Relaxed structures from a DFT study of Mn on Al's site in Al2O3 (R-3c)

They can include metastable forms and reference structures, such as a clean host or a free molecule. Learned potentials proposed many of the starting structures, and made any amorphous part.

A periodic cell (Al75MnO114, charge -1, net moment 5 μB), relaxed in r2SCAN:
190
Lattice="4.7594 10.9914 -4.332 7.1392 -9.6175 -4.332 -11.8986 -1.3739 -4.332" pbc="T T T"
O -0.727 -1.491 -11.91
O 1.658 0.101 -11.905
O -0.912 1.351 -11.877
Al 0.005 -0.011 -11.061
Al 0.002 -2.751 -10.589
Al -2.371 1.372 -10.59
Al 2.376 1.369 -10.59
O 0.916 -4.121 -9.75
O 3.091 -2.84 -9.78
O -4.027 1.267 -9.753
O -1.65 2.86 -9.752
O -3.837 4.12 -9.752
O 0.915 4.123 -9.753
O -1.653 5.384 -9.752
O -1.649 -5.385 -9.748
O -3.816 -4.104 -9.742
O -1.643 -2.854 -9.744
O -4.029 -1.257 -9.747
O 0.727 -1.264 -9.746
O 5.486 -1.267 -9.748
O -1.459 -0.005 -9.738
O 3.301 0.001 -9.748
O 0.731 1.258 -9.741
O 5.485 1.254 -9.747
O 3.093 2.853 -9.745
Al -4.736 -5.481 -8.9
Al 0.001 -5.496 -8.904
Al -2.381 -1.373 -8.904
Al 2.381 -1.374 -8.907
Al 7.138 -1.376 -8.904
Al -4.761 2.749 -8.907
Al -0.001 2.746 -8.907
Al 4.741 2.734 -8.908
Al -2.379 6.87 -8.907
Al -4.75 -8.277 -8.426
Al -2.373 -4.115 -8.423
Al 2.38 -4.117 -8.434
Al -4.757 0.004 -8.422
Al -0.002 -0.001 -8.418
Al 4.76 -0.003 -8.421
Al 9.521 -0.01 -8.423
Al -2.38 4.122 -8.429
Al 2.374 4.122 -8.422
Al -4.758 8.238 -8.422
O 4.018 -4.158 -7.668
O -0.919 -9.62 -7.581
O -3.105 -8.361 -7.579
O -5.489 -6.759 -7.597
O -0.74 -6.76 -7.588
O -3.297 -5.492 -7.581
O 1.441 -5.493 -7.59
O -0.735 -4.231 -7.579
O -3.106 -2.632 -7.578
O 1.642 -2.632 -7.586
O 6.421 -2.624 -7.59
O -5.677 -1.363 -7.573
O -0.921 -1.374 -7.577
O 3.834 -1.365 -7.582
O 8.601 -1.371 -7.579
O -3.106 -0.111 -7.586
O 1.648 -0.109 -7.58
O 6.414 -0.102 -7.588
O -5.49 1.488 -7.586
O -0.731 1.484 -7.586
O 4.026 1.483 -7.581
O 8.791 1.479 -7.581
O -3.303 2.748 -7.592
O 1.455 2.745 -7.586
O 6.209 2.747 -7.579
O -5.489 4.012 -7.586
O -0.729 4.009 -7.592
O 4.017 4.009 -7.573
O 8.789 4.011 -7.597
O -7.87 5.606 -7.577
O -3.108 5.608 -7.592
O 1.648 5.61 -7.586
O -5.683 6.866 -7.586
O -0.921 6.869 -7.586
O -3.106 8.131 -7.586
O -5.474 -4.213 -7.545
Al -7.14 -6.87 -6.754
Al 2.389 -6.86 -6.751
Al 4.762 -2.761 -6.751
Al -2.384 -6.872 -6.74
Al -4.753 -2.737 -6.729
Al -0.002 -2.749 -6.738
Al 9.518 -2.747 -6.738
Al -7.136 1.377 -6.738
Al -2.381 1.379 -6.741
Al 2.374 1.375 -6.738
Al 7.139 1.378 -6.74
Al -4.755 5.493 -6.741
Al -0.005 5.492 -6.741
Al 4.746 5.496 -6.729
Al -2.379 9.612 -6.738
Al 2.378 -9.614 -6.259
Al -4.763 -5.487 -6.258
Al 0 -5.505 -6.252
Al -7.134 -1.375 -6.258
Al -2.379 -1.371 -6.257
Al 2.383 -1.375 -6.259
Al 7.131 -1.37 -6.252
Al -9.522 2.745 -6.259
Al -4.751 2.752 -6.253
Al -0.009 2.753 -6.253
Al 4.757 2.753 -6.258
Al -2.381 6.86 -6.253
Al 2.375 6.869 -6.257
Al 7.132 6.862 -6.258
Mn 4.759 -5.496 -6.065
O 3.109 -8.136 -5.417
O 5.796 -7.038 -5.375
O 0.863 -6.908 -5.422
O -1.657 -5.609 -5.415
O 2.905 -5.624 -5.375
O 7.871 -5.605 -5.417
O -8.789 -4.017 -5.421
O -4.026 -4.009 -5.406
O 0.701 -4 -5.41
O 5.575 -3.827 -5.375
O -6.216 -2.744 -5.409
O -1.468 -2.743 -5.412
O 3.297 -2.746 -5.417
O -8.777 -1.496 -5.413
O -4.03 -1.486 -5.414
O 0.727 -1.483 -5.416
O 5.484 -1.416 -5.422
O -6.412 0.11 -5.416
O -1.65 0.106 -5.418
O 3.103 0.118 -5.415
O -3.846 1.35 -5.448
O -8.589 1.375 -5.415
O 0.919 1.377 -5.416
O 5.683 1.39 -5.413
O -6.407 2.637 -5.416
O -1.658 2.63 -5.432
O 3.109 2.636 -5.416
O -4.033 4.241 -5.432
O 0.753 4.238 -5.448
O 5.483 4.233 -5.409
O -1.45 5.493 -5.432
O 3.301 5.497 -5.414
O 0.732 6.762 -5.418
O 5.484 6.761 -5.406
O 3.109 8.344 -5.412
O 0.919 9.615 -5.416
Al 4.759 -8.272 -4.568
Al -2.381 -4.123 -4.572
Al 2.354 -4.108 -4.568
Al -9.499 -0.009 -4.576
Al -4.761 0.001 -4.575
Al -0.001 0.001 -4.572
Al 4.756 0.022 -4.576
Al 2.378 4.12 -4.575
Al 4.76 8.243 -4.572
Al -2.38 4.122 -4.504
Al 2.345 -6.862 -4.094
Al -4.759 -2.749 -4.086
Al -0.01 -2.746 -4.091
Al 4.783 -2.723 -4.094
Al -7.138 1.376 -4.089
Al -2.385 1.372 -4.102
Al 2.376 1.374 -4.089
Al 0.004 5.492 -4.102
Al 4.759 5.497 -4.086
O 3.838 -4.122 -3.265
O -3.302 -0.01 -3.254
O 1.464 -0.009 -3.256
O -0.724 1.247 -3.258
O -5.496 1.255 -3.25
O -3.169 2.811 -3.336
O 1.66 2.857 -3.25
O -0.851 4.094 -3.336
O 1.659 5.389 -3.254
O 1.625 -5.382 -3.213
O -0.929 -4.121 -3.246
O -3.11 -2.858 -3.245
O 1.644 -2.858 -3.249
O -5.49 -1.266 -3.248
O -0.729 -1.268 -3.247
O 4.033 -1.256 -3.247
O 4.031 1.267 -3.249
O 3.84 4.122 -3.248
Al -2.379 -1.375 -2.406
Al 2.383 -1.376 -2.408
Al -0.014 2.751 -2.419
Al 0.007 0.005 -1.92
O 0.926 -1.378 -1.083
O -1.647 -0.14 -1.078
O 0.79 1.454 -1.09
